Relaxed surfaces of Ta19Nb4TlBi (P4mm)

Miller indices refer to the conventional cell with roughly a = 3.3 Å, c = 42.9 Å. A slab's termination, or an adsorbate's site, needn't be the most stable one. Unless it was free, the lattice is the bulk crystal's, which may come from another functional.

A (001) slab (1 Bi, 4 Nb, 19 Ta and 1 Tl atoms), relaxed in r2SCAN with the first 19 atoms held:
25
Lattice="3.3256 0 0 0 3.3256 0 0 0 54.6383" pbc="T T F"
Ta 1.663 1.663 12.496
Ta 0 0 14.188
Ta 1.663 1.663 15.811
Ta 0 0 17.453
Ta 1.663 1.663 19.102
Ta 0 0 20.741
Ta 1.663 1.663 22.381
Ta 0 0 24.023
Ta 1.663 1.663 25.663
Ta 0 0 27.304
Ta 1.663 1.663 28.945
Ta 0 0 30.586
Ta 1.663 1.663 32.228
Ta 0 0 33.866
Ta 1.663 1.663 35.503
Ta 0 0 37.154
Ta 1.663 1.663 38.792
Ta 0 0 40.414
Ta 1.663 1.663 42.117
Bi 0 0 7.431
Nb 1.663 1.663 9.409
Nb 0 0 10.896
Nb 0 0 43.723
Nb 1.663 1.663 45.226
Tl 0 0 47.151

A (110) slab (5 Bi, 20 Nb, 95 Ta and 5 Tl atoms), relaxed in r2SCAN:
125
Lattice="4.703 0 0 0 42.9643 0 0 0 24.3061" pbc="T T F"
Bi 0 24.09 6.321
Tl 0 19.626 7.126
Nb 2.352 25.316 7.35
Nb 0 26.849 7.399
Nb 0 16.206 7.512
Nb 2.352 17.652 7.515
Ta 2.352 1.636 7.567
Ta 0 3.26 7.57
Ta 2.352 4.896 7.573
Ta 0 6.55 7.57
Ta 2.352 8.155 7.595
Ta 0 9.819 7.601
Ta 2.352 11.466 7.582
Ta 0 13.002 7.602
Ta 2.352 14.676 7.602
Ta 2.352 28.323 7.61
Ta 0 29.961 7.612
Ta 2.352 31.503 7.61
Ta 0 33.132 7.619
Ta 2.352 34.783 7.595
Ta 0 36.396 7.576
Ta 2.352 38.05 7.577
Ta 0 39.689 7.569
Ta 2.352 41.315 7.568
Ta 0 42.957 7.575
Bi 2.352 23.238 9.451
Nb 0 24.986 9.579
Nb 0 17.888 9.667
Tl 2.352 19.828 9.655
Ta 0 1.627 9.811
Ta 2.352 3.257 9.813
Ta 0 4.895 9.805
Ta 2.352 6.524 9.821
Ta 0 8.158 9.819
Ta 2.352 9.814 9.818
Nb 2.352 16.362 9.827
Nb 2.352 26.54 9.78
Ta 2.352 33.136 9.837
Ta 0 34.792 9.829
Ta 2.352 36.423 9.82
Ta 0 38.056 9.804
Ta 2.352 39.694 9.814
Ta 0 41.322 9.812
Ta 2.352 42.957 9.801
Ta 0 11.439 9.857
Ta 2.352 13.074 9.865
Ta 0 14.75 9.859
Ta 0 28.177 9.86
Ta 2.352 29.862 9.88
Ta 0 31.494 9.873
Ta 2.352 1.621 12.153
Ta 0 3.26 12.153
Ta 2.352 4.891 12.153
Ta 0 6.515 12.153
Ta 2.352 8.152 12.153
Ta 0 9.8 12.153
Ta 2.352 11.443 12.153
Ta 0 13.099 12.153
Ta 2.352 14.855 12.153
Nb 0 16.496 12.153
Nb 2.352 17.981 12.153
Tl 0 19.816 12.153
Bi 0 23.191 12.153
Nb 2.352 24.88 12.153
Nb 0 26.413 12.153
Ta 2.352 28.055 12.153
Ta 0 29.803 12.153
Ta 2.352 31.49 12.153
Ta 0 33.143 12.153
Ta 2.352 34.802 12.153
Ta 0 36.444 12.153
Ta 2.352 38.057 12.153
Ta 0 39.69 12.153
Ta 2.352 41.331 12.153
Ta 0 42.957 12.153
Ta 0 11.439 14.449
Ta 2.352 13.074 14.441
Ta 0 14.75 14.447
Ta 0 28.177 14.447
Ta 2.352 29.862 14.426
Ta 0 31.494 14.433
Ta 0 1.627 14.495
Ta 2.352 3.257 14.493
Ta 0 4.895 14.501
Ta 2.352 6.524 14.485
Ta 0 8.158 14.487
Ta 2.352 9.814 14.488
Nb 2.352 16.362 14.479
Nb 2.352 26.54 14.526
Ta 2.352 33.136 14.469
Ta 0 34.792 14.477
Ta 2.352 36.423 14.486
Ta 0 38.056 14.502
Ta 2.352 39.694 14.492
Ta 0 41.322 14.494
Ta 2.352 42.957 14.505
Nb 0 17.888 14.639
Tl 2.352 19.828 14.652
Nb 0 24.986 14.727
Bi 2.352 23.238 14.855
Ta 2.352 1.636 16.739
Ta 0 3.26 16.736
Ta 2.352 4.896 16.733
Ta 0 6.55 16.736
Ta 2.352 8.155 16.712
Ta 0 9.819 16.705
Ta 2.352 11.466 16.724
Ta 0 13.002 16.704
Ta 2.352 14.676 16.704
Ta 2.352 28.323 16.696
Ta 0 29.961 16.694
Ta 2.352 31.503 16.696
Ta 0 33.132 16.687
Ta 2.352 34.783 16.711
Ta 0 36.396 16.73
Ta 2.352 38.05 16.73
Ta 0 39.689 16.737
Ta 2.352 41.315 16.738
Ta 0 42.957 16.731
Nb 0 16.206 16.794
Nb 2.352 17.652 16.791
Nb 0 26.849 16.907
Nb 2.352 25.316 16.956
Tl 0 19.626 17.18
Bi 0 24.09 17.985

A (111) slab (5 Bi, 20 Nb, 95 Ta and 5 Tl atoms), relaxed in r2SCAN with the first 45 atoms held:
125
Lattice="4.703 0 0 2.3515 43.0287 0 0 0 26.4637" pbc="T T F"
Ta 2.352 4.662 11.152
Ta 4.703 6.298 11.242
Ta 2.352 7.932 11.331
Ta 4.703 9.581 11.421
Ta 2.352 11.216 11.511
Ta 4.703 12.836 11.599
Ta 2.352 14.536 11.693
Nb 4.703 16.132 11.78
Nb 2.352 17.631 11.862
Tl 4.703 19.6 11.97
Bi 4.703 22.821 12.146
Nb 2.352 24.759 12.252
Nb 4.703 26.263 12.334
Ta 2.352 27.859 12.422
Ta 4.703 29.549 12.514
Ta 2.352 31.169 12.603
Ta 4.703 32.809 12.693
Ta 2.352 34.456 12.783
Ta 4.703 36.092 12.872
Ta 2.352 37.73 12.962
Ta 4.703 39.369 13.052
Ta 2.352 41.007 13.141
Ta 4.703 42.646 13.231
Ta 4.703 1.255 13.321
Ta 2.352 2.894 13.41
Ta 4.703 4.534 13.5
Ta 2.352 6.169 13.59
Ta 4.703 7.804 13.679
Ta 2.352 9.452 13.769
Ta 4.703 11.088 13.859
Ta 2.352 12.707 13.948
Ta 4.703 14.407 14.041
Nb 2.352 16.003 14.128
Nb 4.703 17.503 14.21
Tl 2.352 19.471 14.318
Bi 2.352 22.693 14.494
Nb 4.703 24.63 14.6
Nb 2.352 26.135 14.682
Ta 4.703 27.731 14.77
Ta 2.352 29.421 14.862
Ta 4.703 31.041 14.951
Ta 2.352 32.68 15.041
Ta 4.703 34.327 15.131
Ta 2.352 35.963 15.22
Ta 4.703 37.602 15.31
Bi 4.703 24.206 6.358
Nb 2.352 25.329 7.47
Nb 4.704 26.871 7.598
Ta 2.353 28.319 7.869
Ta 4.704 29.962 7.952
Ta 2.351 31.496 8.032
Ta 4.703 33.1 8.142
Ta 2.352 34.752 8.224
Ta 4.702 36.354 8.303
Ta 2.351 37.996 8.399
Ta 4.703 39.637 8.484
Ta 2.351 41.256 8.573
Ta 4.702 42.896 8.67
Ta 4.702 1.512 8.755
Ta 2.351 3.136 8.841
Ta 4.703 4.775 8.927
Ta 2.352 6.428 9.009
Ta 4.703 8.039 9.11
Ta 2.35 9.705 9.201
Ta 4.703 11.351 9.273
Ta 2.353 12.919 9.37
Ta 4.704 14.631 9.471
Nb 2.351 16.161 9.478
Tl 2.353 19.633 9.493
Bi 2.352 23.167 9.503
Nb 4.704 17.633 9.618
Nb 4.703 24.919 9.696
Nb 2.352 26.45 9.96
Ta 4.704 28.071 10.121
Ta 2.352 29.738 10.22
Ta 4.703 31.342 10.309
Ta 2.351 32.968 10.372
Ta 4.703 34.611 10.46
Ta 2.351 36.236 10.551
Ta 4.702 37.868 10.628
Ta 2.351 39.506 10.725
Ta 4.703 41.137 10.813
Ta 2.351 42.775 10.893
Ta 2.351 1.384 10.989
Ta 4.703 3.021 11.077
Ta 2.352 39.242 15.384
Ta 4.704 40.877 15.471
Ta 2.352 42.516 15.569
Ta 2.353 1.125 15.65
Ta 4.704 2.759 15.738
Ta 2.352 4.399 15.835
Ta 4.704 6.028 15.911
Ta 2.352 7.659 16.004
Ta 4.703 9.304 16.104
Ta 2.352 10.919 16.163
Ta 4.703 12.534 16.246
Ta 2.352 14.191 16.343
Nb 4.703 15.797 16.463
Nb 2.349 17.299 16.624
Tl 4.7 19.182 16.82
Nb 2.349 24.558 16.856
Ta 2.351 27.66 16.973
Nb 4.701 26.144 17.054
Ta 4.702 29.341 17.099
Ta 2.351 30.926 17.183
Ta 4.703 32.556 17.26
Ta 2.352 34.216 17.359
Ta 4.703 35.833 17.448
Ta 2.351 37.486 17.532
Ta 4.704 39.129 17.622
Bi 4.701 23.207 17.679
Ta 2.353 40.751 17.707
Ta 4.704 42.392 17.791
Ta 4.703 1.009 17.888
Ta 2.352 2.631 17.975
Ta 4.705 4.266 18.063
Ta 2.353 5.918 18.162
Ta 4.703 7.51 18.234
Ta 2.352 9.166 18.327
Ta 4.703 10.809 18.446
Ta 2.351 12.325 18.516
Ta 4.703 13.994 18.601
Nb 2.352 15.52 18.757
Nb 4.701 16.934 18.881
Tl 2.35 18.823 19.308

A (112) slab (5 Bi, 20 Nb, 95 Ta and 5 Tl atoms), relaxed in r2SCAN with the first 55 atoms held:
125
Lattice="4.703 0 0 0 43.221 0 0 0 28.5743" pbc="T T F"
Tl 0 19.257 11.774
Ta 0 40.825 11.769
Ta 2.352 42.456 11.948
Ta 0 0.866 12.127
Bi 0 22.464 12.125
Ta 2.352 2.497 12.305
Nb 2.352 24.393 12.336
Ta 0 4.13 12.484
Nb 0 25.891 12.5
Ta 2.352 5.758 12.662
Ta 2.352 27.48 12.674
Ta 0 7.385 12.84
Ta 0 29.162 12.858
Ta 2.352 9.027 13.02
Ta 2.352 30.775 13.035
Ta 0 10.655 13.198
Ta 0 32.407 13.214
Ta 2.352 12.267 13.375
Ta 2.352 34.046 13.393
Ta 0 13.959 13.56
Ta 0 35.675 13.571
Nb 2.352 15.548 13.734
Ta 2.352 37.306 13.75
Nb 0 17.041 13.897
Ta 0 38.938 13.928
Tl 2.352 19.001 14.112
Ta 2.352 40.569 14.107
Ta 0 42.2 14.286
Ta 2.352 0.61 14.464
Bi 2.352 22.208 14.463
Ta 0 2.241 14.643
Nb 0 24.137 14.674
Ta 2.352 3.874 14.821
Nb 2.352 25.635 14.838
Ta 0 5.502 15
Ta 0 27.224 15.012
Ta 2.352 7.13 15.178
Ta 2.352 28.906 15.196
Ta 0 8.771 15.357
Ta 0 30.519 15.372
Ta 2.352 10.399 15.536
Ta 2.352 32.151 15.551
Ta 0 12.011 15.712
Ta 0 33.79 15.731
Ta 2.352 13.703 15.897
Ta 2.352 35.419 15.909
Nb 0 15.292 16.071
Ta 0 37.05 16.087
Nb 2.352 16.785 16.235
Ta 2.352 38.682 16.266
Tl 0 18.745 16.449
Ta 0 40.313 16.445
Ta 2.352 41.944 16.623
Ta 0 0.354 16.802
Bi 0 21.952 16.8
Bi 0 24.206 6.403
Nb 2.352 25.264 7.576
Nb 0 26.79 7.799
Ta 2.352 28.216 8.151
Ta 0 29.847 8.32
Ta 2.352 31.358 8.487
Ta 0 32.956 8.684
Ta 2.352 34.594 8.855
Ta 0 36.184 9.021
Ta 2.352 37.821 9.205
Ta 0 39.447 9.373
Bi 2.352 23.022 9.486
Ta 2.352 41.06 9.552
Ta 0 42.7 9.731
Nb 0 24.712 9.809
Ta 2.352 1.114 9.909
Ta 0 2.736 10.088
Nb 2.352 26.223 10.128
Ta 2.352 4.37 10.264
Ta 0 6.011 10.439
Ta 0 27.831 10.388
Ta 2.352 7.614 10.629
Ta 2.352 29.483 10.585
Ta 0 9.273 10.809
Ta 0 31.08 10.756
Ta 2.352 32.698 10.906
Ta 2.352 10.911 10.972
Ta 0 34.329 11.084
Ta 0 12.475 11.155
Ta 2.352 14.184 11.348
Ta 2.352 35.946 11.261
Nb 0 15.703 11.435
Ta 0 37.571 11.426
Ta 2.352 39.2 11.61
Nb 2.352 17.177 11.669
Ta 2.352 1.98 16.962
Nb 2.352 23.932 17.013
Ta 0 3.612 17.145
Nb 0 25.409 17.141
Ta 2.352 26.971 17.215
Ta 2.352 5.235 17.31
Ta 0 28.694 17.416
Ta 0 6.857 17.49
Ta 2.352 30.261 17.596
Ta 2.352 8.492 17.678
Ta 0 10.1 17.825
Ta 0 31.912 17.763
Ta 2.352 33.553 17.948
Ta 2.352 11.704 17.997
Ta 0 35.166 18.127
Ta 0 13.349 18.185
Ta 2.352 36.811 18.304
Nb 2.352 14.944 18.398
Ta 0 38.441 18.484
Nb 0 16.423 18.637
Ta 2.352 40.069 18.661
Ta 0 41.699 18.839
Tl 2.352 18.236 18.93
Ta 2.352 0.118 19.019
Ta 0 1.738 19.195
Ta 2.352 3.359 19.366
Ta 0 5.002 19.554
Ta 2.352 6.587 19.711
Ta 0 8.228 19.894
Ta 2.352 9.86 20.103
Ta 0 11.363 20.256
Ta 2.352 13.018 20.434
Nb 0 14.53 20.672
Nb 2.352 15.925 20.898
Tl 0 17.771 21.41

A (100) slab (4 Bi, 16 Nb, 76 Ta and 4 Tl atoms), relaxed in r2SCAN with the first 50 atoms held:
100
Lattice="3.3256 0 0 0 42.9643 0 0 0 26.5394" pbc="T T F"
Ta 0 0.003 10.776
Ta 0 3.284 10.776
Ta 0 6.564 10.776
Ta 0 9.853 10.776
Ta 0 13.112 10.776
Nb 0 16.413 10.776
Tl 0 19.887 10.776
Bi 0 23.113 10.776
Nb 0 26.56 10.776
Ta 0 29.851 10.776
Ta 0 33.115 10.776
Ta 0 36.403 10.776
Ta 0 39.685 10.776
Ta 1.663 1.643 12.438
Ta 1.663 4.927 12.438
Ta 1.663 8.202 12.438
Ta 1.663 11.49 12.438
Ta 1.663 14.815 12.438
Nb 1.663 17.915 12.438
Nb 1.663 25.053 12.438
Ta 1.663 28.159 12.438
Ta 1.663 31.473 12.438
Ta 1.663 34.765 12.438
Ta 1.663 38.044 12.438
Ta 1.663 41.326 12.438
Ta 0 0.003 14.101
Ta 0 3.284 14.101
Ta 0 6.564 14.101
Ta 0 9.853 14.101
Ta 0 13.112 14.101
Nb 0 16.413 14.101
Tl 0 19.887 14.101
Bi 0 23.113 14.101
Nb 0 26.56 14.101
Ta 0 29.851 14.101
Ta 0 33.115 14.101
Ta 0 36.403 14.101
Ta 0 39.685 14.101
Ta 1.663 1.643 15.764
Ta 1.663 4.927 15.764
Ta 1.663 8.202 15.764
Ta 1.663 11.49 15.764
Ta 1.663 14.815 15.764
Nb 1.663 17.915 15.764
Nb 1.663 25.053 15.764
Ta 1.663 28.159 15.764
Ta 1.663 31.473 15.764
Ta 1.663 34.765 15.764
Ta 1.663 38.044 15.764
Ta 1.663 41.326 15.764
Bi 0 23.524 6.786
Nb 0 16.435 7.614
Tl 0 20.241 7.55
Nb 0 26.507 7.618
Ta 0 0.002 7.679
Ta 0 3.281 7.681
Ta 0 6.573 7.683
Ta 0 9.858 7.685
Ta 0 13.149 7.709
Ta 0 29.852 7.701
Ta 0 33.108 7.686
Ta 0 36.401 7.685
Ta 0 39.687 7.68
Nb 1.663 18.002 8.929
Nb 1.663 24.895 8.945
Ta 1.663 1.643 9.115
Ta 1.663 4.926 9.111
Ta 1.663 8.21 9.116
Ta 1.663 11.503 9.118
Ta 1.663 14.824 9.148
Ta 1.663 28.151 9.121
Ta 1.663 31.472 9.127
Ta 1.663 34.759 9.115
Ta 1.663 38.043 9.113
Ta 1.663 41.326 9.115
Ta 0 0.003 17.427
Ta 0 3.285 17.424
Ta 0 6.564 17.424
Ta 0 9.843 17.432
Ta 0 13.098 17.42
Nb 0 16.318 17.407
Ta 0 29.872 17.408
Ta 0 33.127 17.432
Ta 0 36.404 17.422
Ta 0 39.684 17.425
Tl 0 20.009 17.501
Nb 0 26.676 17.452
Bi 0 23.543 17.944
Nb 1.663 17.849 18.709
Ta 1.663 1.645 18.859
Ta 1.663 4.926 18.862
Ta 1.663 8.191 18.863
Ta 1.663 11.477 18.875
Ta 1.663 14.695 18.908
Ta 1.663 31.491 18.865
Ta 1.663 34.782 18.866
Ta 1.663 38.041 18.861
Ta 1.663 41.326 18.858
Ta 1.663 28.346 19.017
Nb 1.663 25.671 19.279

A (113) slab (5 Bi, 20 Nb, 95 Ta and 5 Tl atoms), relaxed in r2SCAN with the first 77 atoms held:
125
Lattice="4.703 0 0 2.3515 43.5397 0 0 0 30.6204" pbc="T T F"
Ta 2.352 5.335 11.73
Ta 2.352 35.541 11.924
Ta 4.703 6.95 11.995
Bi 4.703 22.045 12.091
Ta 4.703 37.16 12.19
Ta 2.352 8.579 12.263
Nb 2.352 23.96 12.405
Ta 4.703 10.196 12.528
Ta 2.352 38.78 12.456
Nb 4.703 25.447 12.649
Ta 4.703 40.399 12.721
Ta 2.352 11.796 12.791
Ta 2.352 27.024 12.908
Ta 2.352 42.018 12.987
Ta 4.703 13.476 13.067
Ta 4.703 28.694 13.183
Ta 2.352 0.097 13.253
Nb 2.352 15.053 13.326
Ta 2.352 30.296 13.446
Ta 4.703 1.717 13.519
Nb 4.703 16.535 13.569
Ta 4.703 31.916 13.712
Ta 2.352 3.338 13.785
Tl 2.352 18.481 13.889
Ta 2.352 33.543 13.979
Ta 4.703 4.954 14.051
Ta 4.703 35.16 14.244
Ta 2.352 6.569 14.316
Bi 2.352 21.664 14.411
Ta 2.352 36.779 14.51
Ta 4.703 8.198 14.583
Nb 4.703 23.579 14.726
Ta 2.352 9.815 14.849
Ta 4.703 38.399 14.776
Nb 2.352 25.066 14.97
Ta 2.352 40.018 15.042
Ta 4.703 11.415 15.111
Ta 4.703 26.643 15.229
Ta 4.703 41.637 15.308
Ta 2.352 13.095 15.387
Ta 2.352 28.313 15.503
Nb 4.703 14.672 15.646
Ta 2.352 43.256 15.574
Ta 2.352 1.336 15.839
Ta 4.703 29.915 15.766
Nb 2.352 16.154 15.89
Ta 2.352 31.535 16.032
Ta 4.703 2.956 16.106
Tl 4.703 18.1 16.209
Ta 4.703 33.162 16.299
Ta 2.352 4.573 16.371
Ta 4.703 6.188 16.636
Ta 2.352 34.779 16.565
Bi 4.703 21.283 16.732
Ta 4.703 36.398 16.831
Ta 2.352 7.817 16.904
Nb 2.352 23.198 17.046
Ta 2.352 38.018 17.097
Ta 4.703 9.434 17.169
Nb 4.703 24.685 17.29
Ta 2.352 11.034 17.432
Ta 4.703 39.637 17.362
Ta 2.352 26.262 17.549
Ta 2.352 41.256 17.628
Ta 4.703 12.714 17.708
Ta 4.703 27.932 17.824
Ta 4.703 42.875 17.894
Nb 2.352 14.291 17.967
Ta 2.352 29.533 18.086
Ta 4.703 0.955 18.16
Nb 4.703 15.773 18.21
Ta 2.352 2.575 18.426
Ta 4.703 31.154 18.353
Tl 2.352 17.719 18.53
Ta 2.352 32.781 18.62
Ta 4.703 4.192 18.691
Ta 4.703 34.398 18.885
Bi 4.703 24.109 6.459
Nb 2.352 25.098 7.69
Nb 4.703 26.611 7.995
Ta 2.351 28.017 8.42
Ta 4.703 29.624 8.679
Ta 2.352 31.122 8.925
Ta 4.703 32.703 9.209
Bi 2.351 22.777 9.502
Ta 2.352 34.325 9.459
Ta 4.704 35.907 9.714
Nb 4.703 24.44 9.885
Ta 2.352 37.534 9.988
Nb 2.351 25.92 10.293
Ta 4.702 39.152 10.252
Ta 2.351 40.758 10.516
Ta 4.703 27.503 10.647
Ta 4.703 42.383 10.785
Ta 2.351 29.141 10.927
Ta 4.703 0.461 11.047
Ta 4.703 30.722 11.183
Ta 2.352 2.079 11.315
Ta 2.352 32.329 11.415
Ta 4.703 3.704 11.567
Ta 4.703 33.945 11.679
Ta 2.352 5.798 18.938
Ta 2.352 36.032 19.046
Ta 4.703 7.419 19.214
Ta 4.703 37.655 19.302
Ta 2.351 9.018 19.442
Ta 2.351 39.276 19.569
Ta 4.703 10.61 19.699
Ta 4.703 40.889 19.83
Ta 2.352 12.245 19.975
Ta 2.351 42.517 20.099
Nb 4.703 13.824 20.266
Ta 2.352 0.587 20.361
Ta 4.703 2.2 20.629
Nb 2.355 15.291 20.602
Ta 2.351 3.837 20.901
Tl 4.707 17.091 20.988
Ta 4.703 5.414 21.15
Ta 2.353 7.043 21.411
Ta 4.703 8.661 21.707
Ta 2.351 10.154 21.939
Ta 4.702 11.8 22.201
Nb 2.352 13.303 22.519
Nb 4.708 14.682 22.814
Tl 2.357 16.484 23.462

A (112) slab (5 Bi, 20 Nb, 95 Ta and 5 Tl atoms), relaxed in r2SCAN with the first 44 atoms held:
125
Lattice="4.703 0 0 0 43.221 0 0 0 26.4107" pbc="T T F"
Ta 2.352 14.215 11.222
Ta 2.352 35.931 11.234
Nb 0 15.804 11.396
Ta 0 37.562 11.412
Nb 2.352 17.297 11.56
Ta 2.352 39.194 11.591
Tl 0 19.257 11.774
Ta 0 40.825 11.769
Ta 2.352 42.456 11.948
Ta 0 0.866 12.127
Bi 0 22.464 12.125
Ta 2.352 2.497 12.305
Nb 2.352 24.393 12.336
Ta 0 4.13 12.484
Nb 0 25.891 12.5
Ta 2.352 5.758 12.662
Ta 2.352 27.48 12.674
Ta 0 7.385 12.84
Ta 0 29.162 12.858
Ta 2.352 9.027 13.02
Ta 2.352 30.775 13.035
Ta 0 10.655 13.198
Ta 0 32.407 13.214
Ta 2.352 12.267 13.375
Ta 2.352 34.046 13.393
Ta 0 13.959 13.56
Ta 0 35.675 13.571
Nb 2.352 15.548 13.734
Ta 2.352 37.306 13.75
Nb 0 17.041 13.897
Ta 0 38.938 13.928
Tl 2.352 19.001 14.112
Ta 2.352 40.569 14.107
Ta 0 42.2 14.286
Ta 2.352 0.61 14.464
Bi 2.352 22.208 14.463
Ta 0 2.241 14.643
Nb 0 24.137 14.674
Ta 2.352 3.874 14.821
Nb 2.352 25.635 14.838
Ta 0 5.502 15
Ta 0 27.224 15.012
Ta 2.352 7.13 15.178
Ta 2.352 28.906 15.196
Bi 0 24.152 6.424
Nb 2.352 25.221 7.592
Ta 0 1.489 7.782
Ta 2.352 3.101 7.803
Nb 0 26.75 7.8
Ta 0 4.591 7.944
Ta 2.352 6.298 8.145
Ta 2.352 28.19 8.154
Ta 0 7.871 8.323
Ta 0 29.818 8.321
Ta 2.352 9.525 8.485
Ta 2.352 31.347 8.481
Ta 0 11.189 8.648
Ta 0 32.945 8.671
Ta 2.352 12.721 8.822
Ta 2.352 34.566 8.838
Ta 0 14.421 9.01
Ta 0 36.184 9.019
Nb 2.352 15.957 9.097
Ta 2.352 37.829 9.188
Nb 0 17.415 9.318
Tl 2.352 19.422 9.304
Ta 0 39.44 9.345
Bi 2.352 22.951 9.504
Ta 2.352 41.054 9.498
Ta 2.352 1.062 9.693
Ta 0 42.632 9.671
Nb 0 24.695 9.795
Ta 0 2.756 10.055
Nb 2.352 26.208 10.141
Ta 2.352 4.388 10.202
Ta 0 6.016 10.348
Ta 0 27.817 10.387
Ta 2.352 7.661 10.526
Ta 2.352 29.477 10.579
Ta 0 9.297 10.697
Ta 0 31.073 10.75
Ta 2.352 10.908 10.888
Ta 2.352 32.69 10.903
Ta 0 12.532 11.064
Ta 0 34.324 11.079
Ta 0 8.753 15.347
Ta 0 30.518 15.339
Ta 2.352 10.363 15.494
Ta 2.352 32.147 15.537
Ta 0 11.97 15.662
Ta 0 33.786 15.706
Ta 2.352 13.617 15.846
Ta 2.352 35.4 15.878
Nb 0 15.215 16.054
Ta 0 37.042 16.073
Ta 2.352 38.682 16.208
Nb 2.352 16.705 16.305
Ta 0 40.305 16.356
Tl 0 18.579 16.593
Ta 0 0.438 16.74
Ta 2.352 42 16.723
Ta 2.352 2.006 16.91
Nb 2.352 23.941 16.922
Ta 0 3.624 17.069
Ta 2.352 5.251 17.231
Nb 0 25.517 17.207
Ta 2.352 27.032 17.207
Ta 0 6.848 17.383
Ta 0 28.711 17.417
Ta 2.352 8.511 17.573
Ta 2.352 30.292 17.592
Bi 0 22.549 17.675
Ta 0 31.89 17.74
Ta 0 10.132 17.773
Ta 2.352 11.641 17.924
Ta 2.352 33.566 17.94
Ta 0 13.303 18.094
Ta 0 35.162 18.102
Nb 2.352 14.815 18.33
Ta 2.352 36.775 18.254
Nb 0 16.224 18.529
Ta 0 38.478 18.469
Ta 2.352 39.959 18.614
Ta 0 41.581 18.624
Tl 2.352 18.091 19.055

A (101) slab (4 Bi, 16 Nb, 76 Ta and 4 Tl atoms), relaxed in r2SCAN with the first 44 atoms held:
100
Lattice="3.3256 0 0 0 43.0929 0 0 0 29.1536" pbc="T T F"
Nb 0 15.851 11.757
Ta 1.663 37.546 11.768
Tl 0 19.314 12.025
Ta 1.663 40.818 12.021
Ta 1.663 0.997 12.275
Bi 0 22.53 12.274
Ta 1.663 4.27 12.528
Nb 0 25.968 12.54
Ta 1.663 7.536 12.781
Ta 0 29.248 12.794
Ta 1.663 10.815 13.035
Ta 0 32.503 13.046
Ta 1.663 14.129 13.291
Ta 0 35.781 13.299
Nb 1.663 17.22 13.53
Ta 0 39.054 13.553
Ta 0 42.326 13.806
Ta 0 2.504 14.059
Nb 1.663 24.337 14.081
Ta 0 5.775 14.312
Ta 1.663 27.433 14.321
Ta 0 9.053 14.566
Ta 1.663 30.738 14.577
Ta 0 12.303 14.818
Ta 1.663 34.019 14.831
Nb 0 15.594 15.072
Ta 1.663 37.289 15.084
Tl 0 19.057 15.34
Ta 1.663 40.561 15.337
Ta 1.663 0.74 15.59
Bi 0 22.274 15.589
Ta 1.663 4.014 15.844
Nb 0 25.711 15.855
Ta 1.663 7.279 16.096
Ta 0 28.992 16.109
Ta 1.663 10.558 16.35
Ta 0 32.247 16.361
Ta 1.663 13.872 16.607
Ta 0 35.525 16.615
Nb 1.663 16.963 16.846
Ta 0 38.797 16.868
Ta 0 42.069 17.122
Ta 0 2.248 17.375
Nb 1.663 24.08 17.397
Nb 1.663 25.5 7.273
Ta 1.663 28.103 7.791
Ta 1.663 31.226 8.16
Bi 0 23.229 8.348
Ta 1.663 34.539 8.408
Tl 0 19.444 8.728
Ta 1.663 37.796 8.673
Ta 1.663 41.056 8.935
Ta 1.663 1.238 9.19
Nb 0 26.301 9.212
Ta 1.663 4.512 9.441
Ta 0 29.512 9.507
Ta 1.663 7.77 9.692
Ta 0 32.772 9.696
Ta 1.663 11.056 9.959
Ta 0 36.045 9.973
Ta 1.663 14.38 10.193
Ta 0 39.312 10.24
Nb 1.663 17.448 10.319
Ta 0 42.583 10.49
Nb 1.663 24.479 10.632
Ta 0 2.763 10.745
Ta 0 6.032 10.999
Ta 1.663 27.709 11.032
Ta 0 9.306 11.249
Ta 1.663 31.007 11.236
Ta 0 12.574 11.503
Ta 1.663 34.278 11.478
Ta 1.663 27.234 17.642
Ta 0 5.52 17.66
Ta 0 8.785 17.916
Ta 1.663 30.5 17.873
Ta 0 12.028 18.136
Ta 1.663 33.762 18.144
Nb 0 15.353 18.426
Ta 1.663 37.034 18.4
Ta 1.663 40.306 18.651
Ta 1.663 0.481 18.903
Tl 0 18.681 18.883
Nb 0 25.49 18.984
Ta 1.663 3.748 19.171
Ta 0 28.824 19.207
Ta 1.663 7.019 19.441
Bi 0 22.534 19.443
Ta 0 32.014 19.454
Ta 1.663 10.301 19.683
Ta 0 35.287 19.698
Ta 1.663 13.576 19.844
Ta 0 38.561 19.956
Ta 0 41.829 20.211
Nb 1.663 16.607 20.41
Ta 0 1.996 20.468
Ta 0 5.264 20.735
Ta 0 8.553 20.987
Ta 0 11.832 21.224
Nb 0 14.929 21.593
